Relaxed crystal structures

LiBr (P63mc), relaxed in HSE06:
{"group": "P6_3mc", "cell": {"a": 4.169, "c": 6.694}, "sites": [["Li", "2b", "1/3", "2/3", 0], ["Br", "2b", "1/3", "2/3", 0.3799]]}

LiCl (P63mc), relaxed in HSE06:
{"group": "P6_3mc", "cell": {"a": 3.904, "c": 6.245}, "sites": [["Li", "2b", "1/3", "2/3", 0], ["Cl", "2b", "1/3", "2/3", 0.381]]}
